Relaxed structures from a DFT study of the aqueous equilibrium [Sr(H2O)9]²⁺ + C6H5O7³⁻ ⇌ [Sr(C6H5O7)(H2O)5]⁻ + 4 H2O; ligand, in any protonation state: citrate

They can include metastable forms and fragments. Learned potentials proposed many of the starting structures.

A dissolved species (6 C, 15 H, 12 O and 1 Sr atoms, charge -1, singlet), relaxed in B3LYP-D4 in a continuum of water:
34
pbc="F F F"
Sr 1.009 0.796 0.444
O -3.848 -1.186 -1.242
C -2.485 -0.953 -0.848
C -2.249 -1.912 0.335
C -0.995 -1.714 1.178
O -1.129 -1.698 2.436
O 0.123 -1.597 0.595
C -1.626 -1.256 -2.107
C -0.16 -0.84 -2.147
O 0.115 0.373 -1.897
O 0.708 -1.696 -2.477
C -2.383 0.551 -0.431
O -1.572 0.882 0.477
O -3.15 1.333 -1.045
H -3.122 -1.841 0.997
H -2.221 -2.941 -0.064
H -1.714 -2.331 -2.316
H -2.106 -0.716 -2.94
O 0.378 0.477 2.999
O 2.775 -0.711 -0.99
O 0.512 3.314 0.845
O 3.213 0.828 1.85
O 2.765 2.114 -1.085
H -4.154 -0.33 -1.6
H -0.124 -0.379 2.98
H 1.087 0.348 3.646
H 3.271 -1.428 -0.568
H 2.148 -1.151 -1.622
H -0.282 3.607 1.319
H 1.178 3.997 1.021
H 4.082 1.094 1.513
H 3.269 0.934 2.812
H 3.255 1.31 -1.336
H 3.431 2.723 -0.733

A dissolved species (6 C, 13 H, 11 O and 1 Sr atoms, charge -1, singlet), relaxed in B3LYP-D4 in a continuum of water:
31
pbc="F F F"
Sr -0.584 1.331 -0.164
O 2.307 -3.101 0.782
C 1.383 -2.097 0.37
C 0.246 -2.785 -0.444
C -0.964 -1.895 -0.729
O -2.069 -2.202 -0.2
O -0.801 -0.867 -1.458
C 2.135 -1.062 -0.51
C 2.565 0.215 0.213
O 1.957 1.292 -0.103
O 3.47 0.145 1.079
C 0.754 -1.477 1.654
O 0.043 -0.443 1.515
O 0.972 -2.077 2.733
H 0.68 -3.12 -1.4
H -0.083 -3.669 0.119
H 1.515 -0.79 -1.369
H 3.031 -1.573 -0.891
O 0.217 3.734 -0.804
O -2.915 0.289 0.548
O -1.236 2.77 1.881
O -2.114 2.148 -2.097
H 2.106 -3.247 1.729
H -0.336 4.403 -1.235
H 1.112 3.886 -1.146
H -3.731 0.598 0.127
H -2.805 -0.651 0.251
H -0.692 3.515 2.181
H -1.606 2.385 2.691
H -2.718 1.546 -2.558
H -1.838 2.795 -2.765

A dissolved species (6 C, 15 H, 12 O and 1 Sr atoms, charge -1, singlet), relaxed in B3LYP-D4 in a continuum of water:
34
pbc="F F F"
Sr 1.01 0.804 0.426
O -3.86 -1.203 -1.191
C -2.494 -0.961 -0.814
C -2.24 -1.912 0.372
C -0.979 -1.701 1.202
O -1.103 -1.671 2.461
O 0.134 -1.588 0.608
C -1.649 -1.27 -2.082
C -0.185 -0.852 -2.14
O 0.092 0.363 -1.903
O 0.682 -1.711 -2.471
C -2.393 0.546 -0.409
O -1.569 0.888 0.483
O -3.176 1.319 -1.015
H -3.107 -1.842 1.042
H -2.21 -2.943 -0.02
H -1.738 -2.346 -2.284
H -2.14 -0.733 -2.911
O 0.386 0.528 2.989
O 2.766 -0.703 -1.029
O 0.538 3.327 0.827
O 3.228 0.78 1.813
O 2.755 2.113 -1.123
H -4.176 -0.349 -1.545
H -0.11 -0.332 2.982
H 1.098 0.411 3.635
H 3.276 -1.415 -0.616
H 2.13 -1.151 -1.648
H -0.238 3.635 1.319
H 1.216 4.005 0.97
H 4.097 1.012 1.452
H 3.297 0.938 2.766
H 3.235 1.302 -1.372
H 3.43 2.714 -0.774

A dissolved species (6 C, 13 H, 11 O and 1 Sr atoms, charge -1, singlet), relaxed in B3LYP-D4 in a continuum of water:
31
pbc="F F F"
Sr 1.337 0.288 -0.002
O -1.106 0.803 0.552
C -2.076 -0.182 0.168
C -1.519 -1.62 0.356
C -0.735 -1.778 1.661
O 0.499 -1.459 1.626
O -1.333 -2.183 2.687
C -2.486 0.06 -1.289
C -1.371 0.065 -2.348
O -1.746 0.138 -3.545
O -0.153 0.014 -1.99
C -3.309 0.022 1.107
O -4.326 -0.682 0.913
O -3.164 0.902 2.002
H -0.858 -1.863 -0.487
H -2.366 -2.317 0.332
H -3.228 -0.693 -1.591
H -2.99 1.039 -1.362
O 2.504 -1.587 -1.355
O 2.416 2.102 -1.521
O 3.69 0.02 1.082
O 1.428 2.253 1.684
H -1.507 1.218 1.35
H 2.218 -1.824 -2.251
H 3.434 -1.854 -1.304
H 2.409 2.027 -2.488
H 3.237 2.574 -1.31
H 3.869 0.236 2.01
H 4.263 -0.738 0.887
H 2.238 2.603 2.085
H 0.731 2.416 2.338

A dissolved species (6 C, 17 H, 13 O and 1 Sr atoms, charge -1, singlet), relaxed in B3LYP-D4 in a continuum of water:
37
pbc="F F F"
Sr -0.097 1.01 1.147
O -0.359 -0.552 -0.955
C 0.48 -1.71 -1.059
C -0.308 -2.834 -1.755
C -1.609 -3.21 -1.039
O -1.951 -4.411 -0.981
O -2.303 -2.243 -0.564
C 1.76 -1.319 -1.837
C 1.469 -0.494 -3.095
O 1.172 -1.095 -4.157
O 1.543 0.773 -2.99
C 0.962 -2.154 0.36
O 0.977 -1.266 1.263
O 1.35 -3.336 0.504
H -0.585 -2.487 -2.764
H 0.323 -3.722 -1.872
H 2.409 -0.733 -1.173
H 2.29 -2.241 -2.114
O -1.649 2.016 3.037
O 1.662 1.818 -0.56
O 0.367 3.613 1.714
O 1.575 1.099 3.139
O -2.076 -0.675 1.706
O -1.874 2.133 -0.391
H -1.269 -0.932 -0.83
H -1.479 2.971 3.051
H -2.614 1.925 3.06
H 1.882 2.755 -0.661
H 1.649 1.434 -1.488
H 0.186 4.271 1.025
H 1.249 3.845 2.046
H 1.87 1.889 3.617
H 2.29 0.453 3.246
H -2.953 -0.332 1.931
H -2.232 -1.339 0.998
H -1.779 2.111 -1.356
H -2.33 2.967 -0.201

A dissolved species (6 C, 15 H, 12 O and 1 Sr atoms, charge -1, singlet), relaxed in B3LYP-D4 in a continuum of water:
34
pbc="F F F"
Sr 0.598 -0.113 1.336
O -0.081 0.528 -1.036
C -0.685 -0.528 -1.789
C -2.195 -0.588 -1.498
C -2.621 -0.85 -0.048
O -1.735 -0.982 0.85
O -3.858 -0.922 0.169
C -0.438 -0.267 -3.292
C -0.88 1.122 -3.779
O -1.367 1.223 -4.931
O -0.691 2.105 -2.991
C -0.007 -1.874 -1.402
O 0.918 -1.846 -0.538
O -0.423 -2.905 -1.982
H -2.66 -1.363 -2.125
H -2.655 0.367 -1.803
H 0.647 -0.335 -3.485
H -0.929 -1.041 -3.894
O 2.179 0.837 3.28
O 2.889 0.6 0.25
O -0.761 -0.084 3.602
O -0.072 2.406 1.444
O 1.568 -2.233 2.497
H 2.406 1.78 3.27
H 2.92 0.714 -0.712
H -1.729 -0.055 3.555
H -0.088 2.971 0.656
H 2.002 -2.94 1.996
H 3.02 0.387 3.453
H -0.525 0.483 4.351
H -0.242 1.35 -1.577
H 1.967 -2.265 3.38
H 0.078 3.01 2.187
H 3.45 1.306 0.605

A dissolved species (6 C, 13 H, 11 O and 1 Sr atoms, charge -1, singlet), relaxed in B3LYP-D4 in a continuum of water:
31
pbc="F F F"
Sr 0.505 -0.247 1.556
O -0.888 0.317 -0.468
C -0.364 -0.212 -1.691
C -1.528 -0.372 -2.695
C -2.365 0.898 -2.912
O -2.556 1.654 -1.904
O -2.848 1.104 -4.052
C 0.709 0.732 -2.265
C 1.965 0.991 -1.423
O 2.032 0.538 -0.238
O 2.877 1.663 -1.967
C 0.249 -1.614 -1.409
O 0.73 -2.23 -2.388
O 0.223 -2.043 -0.217
H -1.148 -0.729 -3.66
H -2.221 -1.139 -2.308
H 0.247 1.716 -2.454
H 1.039 0.358 -3.246
O -0.8 1.892 2.213
O 1.982 0.909 3.356
O 2.022 -2.136 2.464
O -1.329 -1.358 3.011
H -0.943 2.23 3.11
H -1.43 -2.32 3.086
H 1.981 1.869 3.49
H 2.292 -2.271 3.385
H -2.231 -1.006 3.077
H -1.574 0.983 -0.756
H 2.038 -3.018 2.062
H 2.89 0.629 3.546
H -1.554 2.214 1.695

A dissolved species (6 C, 17 H, 13 O and 1 Sr atoms, charge -1, singlet), relaxed in B3LYP-D4 in a continuum of water:
37
pbc="F F F"
Sr 0.674 -1.673 0.455
O -0.415 1.617 -1.768
C -0.334 2.238 -0.483
C -1.662 2.038 0.284
C -2.099 0.575 0.393
O -3.221 0.246 -0.066
O -1.298 -0.234 0.962
C -0.046 3.744 -0.669
C -1.029 4.477 -1.596
O -1.299 5.676 -1.342
O -1.485 3.834 -2.596
C 0.84 1.602 0.304
O 1.488 0.662 -0.236
O 1.072 2.054 1.458
H -1.545 2.441 1.301
H -2.451 2.612 -0.219
H -0.024 4.244 0.307
H 0.954 3.858 -1.121
O 2.64 -3.179 1.305
O 1.664 -0.388 2.572
O -0.365 -1.083 -1.977
O -0.357 -3.91 -0.431
O -0.404 -2.889 2.535
O 2.204 -2.177 -1.659
H -0.912 2.274 -2.329
H 2.877 -4.018 0.88
H 2.803 -3.321 2.25
H 1.204 -0.503 3.417
H 1.535 0.564 2.331
H -1.247 -1.412 -2.203
H -0.447 -0.095 -1.956
H -1.04 -4.382 0.07
H -0.596 -4.034 -1.363
H -1.281 -2.592 2.824
H -0.439 -3.856 2.591
H 1.519 -1.951 -2.314
H 2.521 -3.058 -1.91

A dissolved species with 12 outer waters (6 C, 39 H, 24 O and 1 Sr atoms, charge -1, singlet), relaxed in B3LYP-D4 in a continuum of water:
70
pbc="F F F"
Sr 0.72 -0.001 0.908
O -0.361 0.748 -1.248
C -1.038 -0.244 -2.017
C -2.485 -0.387 -1.517
C -2.623 -0.697 -0.028
O -1.612 -1.134 0.6
O -3.752 -0.514 0.504
C -1.005 0.164 -3.507
C -1.488 1.586 -3.803
O -2.037 1.8 -4.919
O -1.284 2.495 -2.941
C -0.267 -1.583 -1.863
O 0.799 -1.569 -1.177
O -0.744 -2.582 -2.449
H -2.993 -1.193 -2.07
H -3.042 0.537 -1.73
H 0.039 0.121 -3.864
H -1.583 -0.551 -4.106
O 1.849 0.956 3.198
O 3.279 -0.411 0.464
O -1.05 1.561 1.993
O 1.625 2.476 0.417
O 1.174 -2.107 2.433
H 2.813 0.856 3.224
H 3.818 0.381 0.694
H -1.869 1.252 2.442
H 1.402 2.922 -0.437
H 1.986 -2.64 2.243
H 1.503 0.382 3.926
H -0.716 2.329 2.49
H -0.657 1.614 -1.619
H 1.22 -1.832 3.373
H 1.312 3.065 1.135
H 3.686 -1.16 0.925
O 2.578 -3.554 -0.957
H 1.919 -2.812 -1.075
H 3.287 -3.372 -1.591
O 0.734 -0.847 4.893
H 0.984 -1.031 5.81
H -0.251 -0.991 4.834
O 1.114 3.625 -2.037
H 0.28 3.297 -2.441
H 1.028 4.59 -2.032
O 3.283 -3.651 1.668
H 3.114 -3.622 0.692
H 4.184 -3.314 1.785
O -3.328 0.394 3.006
H -3.572 -0.006 2.125
H -4.099 0.907 3.291
O 0.822 3.464 2.909
H 1.112 4.185 3.487
H 1.295 2.653 3.212
O -2.542 -0.158 -6.752
H -2.851 0.326 -7.532
H -2.349 0.544 -6.082
O -2.648 4.385 -5.547
H -2.416 3.46 -5.277
H -2.431 4.924 -4.773
O -1.881 -1.412 4.552
H -2.417 -0.725 4.094
H -1.764 -2.107 3.859
O 0.392 -5.051 -2.025
H -0.052 -4.182 -2.19
H 1.249 -4.772 -1.648
O -1.414 -3.135 2.428
H -0.441 -2.999 2.46
H -1.677 -2.458 1.759
O 4.302 2.097 0.888
H 4.479 2.352 1.806
H 3.362 2.358 0.726

A dissolved species with 12 outer waters (6 C, 41 H, 25 O and 1 Sr atoms, charge -1, singlet), relaxed in B3LYP-D4 in a continuum of water:
73
pbc="F F F"
Sr 0.586 -1.429 0.392
O -0.346 1.795 -1.963
C -0.011 2.533 -0.789
C -1.242 2.625 0.142
C -1.824 1.258 0.491
O -3.051 1.043 0.257
O -1.054 0.398 0.998
C 0.467 3.946 -1.189
C -0.537 4.723 -2.046
O -0.676 5.957 -1.85
O -1.168 4.074 -2.94
C 1.152 1.809 -0.065
O 1.62 0.752 -0.587
O 1.561 2.301 1.014
H -0.946 3.123 1.077
H -2.012 3.241 -0.341
H 0.717 4.523 -0.291
H 1.388 3.847 -1.79
O 1.41 -3.441 1.994
O 1.952 -0.156 2.231
O -0.739 -0.893 -1.833
O -0.076 -3.788 -0.744
O -1.219 -2.619 2.024
O 2.797 -2.237 -0.791
H -0.804 2.446 -2.554
H 1.795 -4.226 1.577
H 1.921 -3.308 2.829
H 1.62 -0.216 3.164
H 1.919 0.792 1.963
H -1.71 -1.053 -1.731
H -0.65 0.09 -1.908
H 0.207 -4.532 -0.191
H 0.456 -3.875 -1.573
H -1.905 -3.052 1.467
H -0.562 -3.31 2.236
H 2.575 -2.84 -1.538
H 3.426 -2.73 -0.243
O 1.129 -0.655 4.766
H 0.178 -0.904 4.668
H 1.633 -1.496 4.763
O 0.556 7.277 0.18
H 0.287 8.199 0.06
H 0.115 6.786 -0.561
O 1.657 -3.684 -2.845
H 1.368 -2.915 -3.414
H 1.96 -4.382 -3.445
O -2.747 -3.641 -0.027
H -3.258 -4.463 -0.071
H -1.887 -3.828 -0.47
O -3.93 4.299 -3.023
H -4.203 3.756 -2.251
H -2.947 4.265 -3.018
O 2.502 0.494 -3.154
H 2.144 0.617 -2.24
H 3.401 0.157 -3.023
O -3.409 -1.232 -1.268
H -3.366 -0.503 -0.607
H -3.307 -2.068 -0.764
O -4.773 2.809 -0.81
H -4.108 2.173 -0.428
H -5.547 2.266 -1.019
O 2.843 -2.831 4.239
H 3.286 -3.501 4.781
H 3.555 -2.354 3.742
O 4.395 -1.306 2.584
H 4.626 -1.809 1.788
H 3.56 -0.825 2.351
O 0.765 -1.475 -4.048
H 1.444 -0.791 -3.834
H 0.091 -1.328 -3.342
O -1.548 -1.191 4.334
H -1.533 -1.732 3.508
H -1.969 -1.756 4.999
